Relaxed structures from a DFT study of the Σ21 (4-21)[11-2] symmetric tilt grain boundary in fcc Ir

They can include metastable forms and reference structures, such as a clean host or a free molecule. Learned potentials proposed many of the starting structures, and made any amorphous part.

One form of the boundary (Ir58), relaxed in r2SCAN:
{"group": "P2_1/c", "cell": {"a": 4.709, "b": 25.039, "c": 8.598, "beta": 123.21}, "sites": [["Ir", "2a", 0, 0, 0], ["Ir", "4e", 0.0442, 0.0328, 0.712], ["Ir", "4e", 0.1004, 0.0674, 0.4288], ["Ir", "4e", 0.1435, 0.1003, 0.1434], ["Ir", "4e", 0.1573, 0.7171, 0.8511], ["Ir", "4e", 0.1782, 0.1327, 0.8548], ["Ir", "4e", 0.2445, 0.1681, 0.5709], ["Ir", "4e", 0.2522, 0.6854, 0.569], ["Ir", "4e", 0.2839, 0.1997, 0.284], ["Ir", "4e", 0.2887, 0.6507, 0.2857], ["Ir", "4e", 0.3096, 0.2279, 0], ["Ir", "4e", 0.3244, 0.6178, 0.9998], ["Ir", "4e", 0.3855, 0.5838, 0.7155], ["Ir", "4e", 0.4283, 0.5495, 0.4299], ["Ir", "4e", 0.4769, 0.5174, 0.1441]]}

One form of the boundary (Ir58), relaxed in r2SCAN:
{"group": "P2_1/m", "cell": {"a": 4.709, "b": 25.035, "c": 7.193, "beta": 90.0}, "sites": [["Ir", "2e", 0.0618, 0.25, 0.9544], ["Ir", "2e", 0.0952, 0.75, 0.6853], ["Ir", "2e", 0.3233, 0.75, 0.3289], ["Ir", "4f", 0.0786, 0.1569, 0.1123], ["Ir", "4f", 0.0816, 0.0577, 0.2547], ["Ir", "4f", 0.0826, 0.5433, 0.3945], ["Ir", "4f", 0.0863, 0.6475, 0.5316], ["Ir", "4f", 0.2462, 0.6246, 0.1827], ["Ir", "4f", 0.249, 0.0751, 0.8926], ["Ir", "4f", 0.2503, 0.5246, 0.036], ["Ir", "4f", 0.2624, 0.1756, 0.7439], ["Ir", "4f", 0.4109, 0.1954, 0.3943], ["Ir", "4f", 0.4146, 0.5068, 0.6766], ["Ir", "4f", 0.419, 0.093, 0.5335], ["Ir", "4f", 0.4214, 0.7009, 0.9695], ["Ir", "4f", 0.4219, 0.6068, 0.8159]]}

One form of the boundary (Ir114), relaxed in r2SCAN:
114
Lattice="4.7091 7.1933 0 -4.7091 7.1933 0 0 0 24.573" pbc="T T T"
Ir -1.571 4.121 0.299
Ir -1.583 11.315 0.315
Ir -0.775 1.528 0.763
Ir -0.764 8.724 0.76
Ir -0.016 6.188 1.166
Ir -0.021 13.399 1.169
Ir 0.8 3.588 1.544
Ir 0.796 10.781 1.53
Ir -3.153 8.223 2.101
Ir 1.556 8.229 2.163
Ir -2.372 5.652 2.426
Ir 2.331 5.669 2.417
Ir -1.574 3.066 2.717
Ir -1.519 10.283 2.787
Ir -0.801 7.692 3.362
Ir 3.913 7.687 3.388
Ir -0.002 5.098 3.544
Ir -0.003 12.267 3.534
Ir -0.241 2.659 4.802
Ir -2.451 4.36 4.802
Ir 2.329 4.651 4.802
Ir -3.226 6.827 4.802
Ir 1.468 7.197 4.802
Ir -2.586 9.209 4.802
Ir 0.273 9.704 4.802
Ir -0.002 5.098 6.06
Ir -0.003 12.267 6.069
Ir -0.801 7.692 6.241
Ir 3.913 7.687 6.216
Ir -1.519 10.283 6.817
Ir -1.574 3.066 6.886
Ir -2.372 5.652 7.177
Ir 2.331 5.669 7.187
Ir 1.556 8.229 7.441
Ir -3.153 8.223 7.502
Ir 0.8 3.588 8.059
Ir 0.796 10.781 8.073
Ir -0.016 6.188 8.437
Ir -0.021 13.399 8.435
Ir -0.775 1.528 8.84
Ir -0.764 8.724 8.843
Ir -1.571 4.121 9.304
Ir -1.583 11.315 9.288
Ir -2.354 6.688 9.664
Ir 2.348 6.701 9.678
Ir -3.132 9.216 10.09
Ir 1.581 9.227 10.089
Ir 0.779 11.837 10.545
Ir 0.785 4.636 10.557
Ir 0 0 10.945
Ir 0 7.193 10.945
Ir -0.779 2.549 11.345
Ir -0.785 9.751 11.333
Ir -1.581 5.159 11.801
Ir 3.132 5.171 11.8
Ir -2.348 7.685 12.212
Ir 2.354 7.699 12.226
Ir 1.583 3.071 12.602
Ir 1.571 10.265 12.586
Ir 0.764 5.663 13.047
Ir 0.775 12.858 13.05
Ir 0.021 0.987 13.455
Ir 0.016 8.198 13.453
Ir -0.796 3.606 13.816
Ir -0.8 10.798 13.831
Ir -1.556 6.158 14.449
Ir 3.153 6.163 14.387
Ir -2.331 8.718 14.703
Ir 2.372 8.735 14.713
Ir 1.574 11.321 15.004
Ir 1.519 4.104 15.073
Ir 0.801 6.695 15.648
Ir -3.913 6.699 15.674
Ir 0.003 2.119 15.821
Ir 0.002 9.288 15.83
Ir -0.273 4.683 17.088
Ir 2.586 5.178 17.088
Ir -1.468 7.19 17.088
Ir 3.226 7.56 17.088
Ir -2.329 9.735 17.088
Ir 2.451 10.027 17.088
Ir 0.241 11.727 17.088
Ir 0.002 9.288 18.346
Ir 0.003 2.119 18.356
Ir -3.913 6.699 18.502
Ir 0.801 6.695 18.528
Ir 1.519 4.104 19.103
Ir 1.574 11.321 19.172
Ir -2.331 8.718 19.473
Ir 2.372 8.735 19.463
Ir -1.556 6.158 19.727
Ir 3.153 6.163 19.789
Ir -0.8 10.798 20.346
Ir -0.796 3.606 20.36
Ir 0.021 0.987 20.721
Ir 0.016 8.198 20.724
Ir 0.764 5.663 21.13
Ir 0.775 12.858 21.126
Ir 1.583 3.071 21.575
Ir 1.571 10.265 21.59
Ir -2.348 7.685 21.965
Ir 2.354 7.699 21.951
Ir -1.581 5.159 22.375
Ir 3.132 5.171 22.376
Ir -0.779 2.549 22.831
Ir -0.785 9.751 22.843
Ir 0 0 23.231
Ir 0 7.193 23.231
Ir 0.785 4.636 23.619
Ir 0.779 11.837 23.631
Ir -3.132 9.216 24.086
Ir 1.581 9.227 24.088
Ir -2.354 6.688 24.512
Ir 2.348 6.701 24.498

One form of the boundary (Ir58), relaxed in r2SCAN:
{"group": "P2_1", "cell": {"a": 4.709, "b": 24.912, "c": 7.193, "beta": 90.0}, "sites": [["Ir", "2a", 0.0032, 0.1465, 0.6159], ["Ir", "2a", 0.0189, 0.7004, 0.7224], ["Ir", "2a", 0.0272, 0.7971, 0.8732], ["Ir", "2a", 0.0321, 0.898, 0.0136], ["Ir", "2a", 0.0346, 0.9986, 0.1538], ["Ir", "2a", 0.0373, 0.0952, 0.2995], ["Ir", "2a", 0.1199, 0.2122, 0.9187], ["Ir", "2a", 0.1262, 0.3142, 0.772], ["Ir", "2a", 0.1322, 0.4141, 0.6288], ["Ir", "2a", 0.1365, 0.5152, 0.485], ["Ir", "2a", 0.1977, 0.9827, 0.8], ["Ir", "2a", 0.2008, 0.8828, 0.6597], ["Ir", "2a", 0.2015, 0.0865, 0.9369], ["Ir", "2a", 0.2021, 0.7825, 0.516], ["Ir", "2a", 0.2799, 0.637, 0.9599], ["Ir", "2a", 0.2961, 0.2343, 0.5577], ["Ir", "2a", 0.2972, 0.5355, 0.1278], ["Ir", "2a", 0.3005, 0.3318, 0.4128], ["Ir", "2a", 0.3014, 0.4328, 0.2683], ["Ir", "2a", 0.3686, 0.7625, 0.1572], ["Ir", "2a", 0.3687, 0.0643, 0.5866], ["Ir", "2a", 0.3688, 0.9649, 0.4426], ["Ir", "2a", 0.3703, 0.8646, 0.2979], ["Ir", "2a", 0.4656, 0.449, 0.9156], ["Ir", "2a", 0.4677, 0.5486, 0.7711], ["Ir", "2a", 0.4681, 0.347, 0.0568], ["Ir", "2a", 0.4749, 0.6476, 0.6249], ["Ir", "2a", 0.4808, 0.2444, 0.1975], ["Ir", "2a", 0.4896, 0.6565, 0.2605]]}

The cleaved cell (Ir58), relaxed in r2SCAN:
58
Lattice="4.7091 0 0 0 7.1933 0 0 0 38.0385" pbc="T T F"
Ir 0.303 1.813 7.101
Ir 4.263 4.33 7.482
Ir 3.57 6.903 7.815
Ir 2.686 2.319 8.068
Ir 1.954 4.905 8.515
Ir 1.207 0.233 8.933
Ir 0.415 2.83 9.452
Ir 4.34 5.414 9.852
Ir 3.541 0.78 10.253
Ir 2.752 3.355 10.674
Ir 1.968 5.928 11.078
Ir 1.193 1.305 11.514
Ir 0.392 3.869 11.913
Ir 4.322 6.435 12.328
Ir 3.543 1.795 12.74
Ir 2.755 4.357 13.193
Ir 1.974 6.919 13.581
Ir 1.179 2.306 14.005
Ir 0.375 4.886 14.448
Ir 4.334 0.254 14.859
Ir 3.538 2.829 15.271
Ir 2.711 5.395 15.705
Ir 2.01 0.754 16.082
Ir 1.198 3.341 16.527
Ir 0.367 5.908 16.97
Ir 4.401 1.312 17.41
Ir 3.539 3.85 17.756
Ir 2.622 6.474 18.199
Ir 2.082 1.804 18.47
Ir 4.437 5.401 19.568
Ir 0.267 2.877 19.84
Ir 1.184 0.253 20.282
Ir 2.046 4.908 20.629
Ir 2.721 2.311 21.068
Ir 3.553 6.937 21.512
Ir 4.365 4.351 21.956
Ir 0.357 1.798 22.334
Ir 1.184 6.426 22.767
Ir 1.979 3.851 23.18
Ir 2.729 1.289 23.59
Ir 3.534 5.902 24.033
Ir 4.328 3.323 24.457
Ir 0.4 0.761 24.846
Ir 1.189 5.392 25.299
Ir 1.968 2.838 25.71
Ir 2.747 0.273 26.126
Ir 3.548 4.901 26.525
Ir 4.322 2.331 26.96
Ir 0.397 6.951 27.364
Ir 1.186 4.376 27.785
Ir 1.985 1.817 28.186
Ir 2.769 6.426 28.586
Ir 3.561 3.83 29.106
Ir 4.309 1.309 29.524
Ir 0.331 5.915 29.971
Ir 1.215 3.306 30.223
Ir 1.908 0.733 30.557
Ir 2.658 5.41 30.938
